Relaxed structures from a DFT study of the reaction O-SiI3* + H → O-SiI2* + HI (ligand's removal by a hydrogen atom; following O-H* + SiI4 → O-SiI3* + HI; the grafted Si is bonded to one O of the surface) on α-cristobalite SiO2(101) with 4.9 single silanols per nm²

They can include metastable forms, forms that only their symmetry keeps from distorting, and reference structures, such as a clean host or a free molecule. Many lattices were held, and may come from another functional. Learned potentials proposed many of the starting structures, and made any amorphous part.

A slab (15 H, 2 I, 64 O and 33 Si atoms, net moment 1 μB), relaxed in r2SCAN+rVV10 with the first 40 atoms held:
114
Lattice="12.8567 0 0 -2.0524 12.6918 0 0 0 25" pbc="T T F"
H 7.08 2.814 6
H 3.353 5.987 6
H -0.375 9.16 6
H 8.755 12.333 6
H 1.73 0.184 6.474
H 10.859 3.357 6.474
H 7.132 6.53 6.474
H 3.405 9.703 6.474
O 5.86 1.102 7.332
O 2.133 4.275 7.332
O 11.262 7.448 7.332
O 7.535 10.621 7.332
Si 6.589 2.542 7.355
Si 2.862 5.715 7.355
Si -0.866 8.888 7.355
Si 8.264 12.061 7.355
Si 2.254 0.295 7.843
O 9.267 0.518 7.774
Si 11.383 3.467 7.843
O 5.539 3.691 7.774
Si 7.656 6.64 7.843
O 1.812 6.864 7.774
Si 3.929 9.813 7.843
O 10.941 10.037 7.774
O 0 2.816 7.898
O 9.129 5.989 7.898
O 5.402 9.162 7.898
O 1.675 12.335 7.898
Si 5.232 0.017 8.345
O 2.383 1.84 8.29
Si 1.505 3.19 8.345
O 11.512 5.013 8.29
Si 10.634 6.363 8.345
O 7.785 8.186 8.29
Si 6.907 9.536 8.345
O 4.058 11.358 8.29
O 7.806 2.577 8.414
O 4.078 5.75 8.414
O 0.351 8.923 8.414
O 9.481 12.096 8.414
Si 9.104 1.719 8.85
Si 5.382 4.894 8.85
Si 10.774 11.238 8.849
O 10.409 2.672 8.866
O 6.682 5.851 8.864
Si 1.651 8.065 8.854
O 2.953 9.022 8.866
O -0.773 12.187 8.869
O 5.254 0.642 9.836
O 1.538 3.793 9.843
O 10.675 7.007 9.822
O 6.933 10.185 9.82
O 8.882 1.144 10.34
O 5.209 4.323 10.35
O 10.52 10.661 10.335
O 1.467 7.488 10.354
O 9.265 5.29 11.211
O 5.479 8.503 11.206
O 1.741 11.686 11.248
Si 4.61 0.399 11.296
O 0.083 2.13 11.277
Si 0.889 3.535 11.296
Si 10.017 6.724 11.261
Si 6.268 9.918 11.26
O -0.12 4.755 11.625
O 8.969 7.902 11.607
O 5.246 11.112 11.619
O 3.612 1.617 11.653
Si 9.398 1.321 11.865
Si 5.712 4.545 11.874
Si 1.946 7.686 11.891
Si 11.033 10.819 11.86
O 10.863 0.665 12.027
O -0.348 10.172 11.978
O 7.18 3.924 12.117
O 3.425 7.089 12.129
O 9.551 2.88 12.265
O 5.823 6.11 12.254
O 2.043 9.256 12.274
Si 1.167 10.606 12.301
O -1.678 12.37 12.292
O 5.766 0.379 12.424
Si 12.391 1.059 12.367
O 2.042 3.542 12.431
Si 8.735 4.269 12.361
O 11.177 6.751 12.388
Si 4.971 7.477 12.361
O 7.434 9.911 12.379
Si 8.738 9.031 12.748
O 8.352 0.563 12.831
Si 3.408 2.756 12.792
O 4.663 3.776 12.83
Si -0.361 5.888 12.757
O 0.908 6.89 12.841
O 10.02 10.016 12.833
Si 5.052 12.225 12.785
O 12.56 1.756 13.828
O 8.963 4.971 13.817
O 5.182 8.184 13.815
O 1.265 11.305 13.762
H 9.868 4.925 14.161
O -0.716 5.179 14.18
H 6.09 8.185 14.155
O 8.376 8.314 14.164
O 4.868 11.53 14.235
O 3.207 2.104 14.267
H 8.72 7.423 14.308
H 4.83 10.567 14.276
H -0.293 4.333 14.369
H 0.119 1.224 14.52
H 4.001 1.973 14.793
Si 1.27 11.351 15.373
I -1.056 11.745 16.147
I 2.154 9.23 16.238

A slab (15 H, 2 I, 64 O and 33 Si atoms, net moment 1 μB), relaxed in r2SCAN+rVV10 with the first 40 atoms held:
114
Lattice="12.8567 0 0 -2.0524 12.6918 0 0 0 25" pbc="T T F"
H 7.08 2.814 6
H 3.353 5.987 6
H -0.375 9.16 6
H 8.755 12.333 6
H 1.73 0.184 6.474
H 10.859 3.357 6.474
H 7.132 6.53 6.474
H 3.405 9.703 6.474
O 5.86 1.102 7.332
O 2.133 4.275 7.332
O 11.262 7.448 7.332
O 7.535 10.621 7.332
Si 6.589 2.542 7.355
Si 2.862 5.715 7.355
Si -0.866 8.888 7.355
Si 8.264 12.061 7.355
Si 2.254 0.294 7.843
O 9.266 0.518 7.774
Si 11.383 3.467 7.843
O 5.539 3.691 7.774
Si 7.656 6.64 7.843
O 1.812 6.864 7.774
Si 3.929 9.813 7.843
O 10.942 10.037 7.774
O 0 2.816 7.898
O 9.129 5.989 7.898
O 5.402 9.162 7.898
O 1.675 12.335 7.898
Si 5.232 0.017 8.345
O 2.383 1.84 8.29
Si 1.505 3.19 8.345
O 11.512 5.013 8.29
Si 10.634 6.363 8.345
O 7.785 8.186 8.29
Si 6.907 9.536 8.345
O 4.058 11.358 8.29
O 7.806 2.577 8.414
O 4.078 5.75 8.414
O 0.351 8.923 8.414
O 9.48 12.096 8.414
Si 5.381 4.894 8.85
Si 10.774 11.238 8.849
Si 9.104 1.719 8.851
O 10.41 2.671 8.866
O 6.682 5.851 8.865
Si 1.651 8.065 8.855
O 2.953 9.022 8.867
O -0.773 12.186 8.87
O 5.255 0.641 9.837
O 1.539 3.794 9.843
O 10.677 7.009 9.821
O 6.935 10.185 9.82
O 8.882 1.146 10.342
O 10.518 10.661 10.335
O 5.209 4.324 10.351
O 1.467 7.489 10.355
O 9.277 5.282 11.209
O 5.491 8.494 11.206
Si 4.617 0.394 11.299
O 0.093 2.123 11.278
Si 0.894 3.531 11.297
Si 10.022 6.719 11.261
Si 6.274 9.913 11.26
O 1.752 11.679 11.251
O -0.118 4.746 11.63
O 8.969 7.892 11.61
O 5.248 11.102 11.624
O 3.614 1.607 11.66
Si 9.403 1.317 11.865
Si 5.716 4.54 11.874
Si 1.95 7.682 11.891
Si 11.036 10.813 11.858
O 10.869 0.662 12.02
O -0.343 10.167 11.969
O 7.186 3.92 12.11
O 3.43 7.086 12.125
O 9.555 2.875 12.273
O 5.826 6.104 12.262
O 2.045 9.251 12.281
Si 1.17 10.601 12.301
O -1.675 12.363 12.296
O 5.776 0.375 12.424
Si 12.397 1.054 12.367
O 2.051 3.54 12.429
Si 8.74 4.265 12.36
O 11.184 6.749 12.387
Si 4.976 7.472 12.361
O 7.442 9.909 12.378
Si 8.742 9.024 12.748
O 8.361 0.553 12.832
Si 3.413 2.75 12.795
O 4.673 3.766 12.832
Si -0.356 5.884 12.759
O 0.915 6.882 12.842
O 10.029 10.004 12.831
Si 5.058 12.219 12.788
O 12.562 1.749 13.829
O 8.962 4.973 13.814
O 5.182 8.182 13.814
O 1.258 11.302 13.763
H 9.865 4.928 14.161
O -0.716 5.181 14.184
H 6.089 8.184 14.156
O 8.38 8.31 14.166
O 4.876 11.525 14.238
O 3.209 2.104 14.271
H 8.717 7.416 14.306
H 4.829 10.561 14.275
H -0.293 4.336 14.377
H 0.129 1.218 14.517
H 3.996 2.005 14.814
Si 1.246 11.32 15.375
I -1.09 11.695 16.127
I 2.135 9.19 16.211
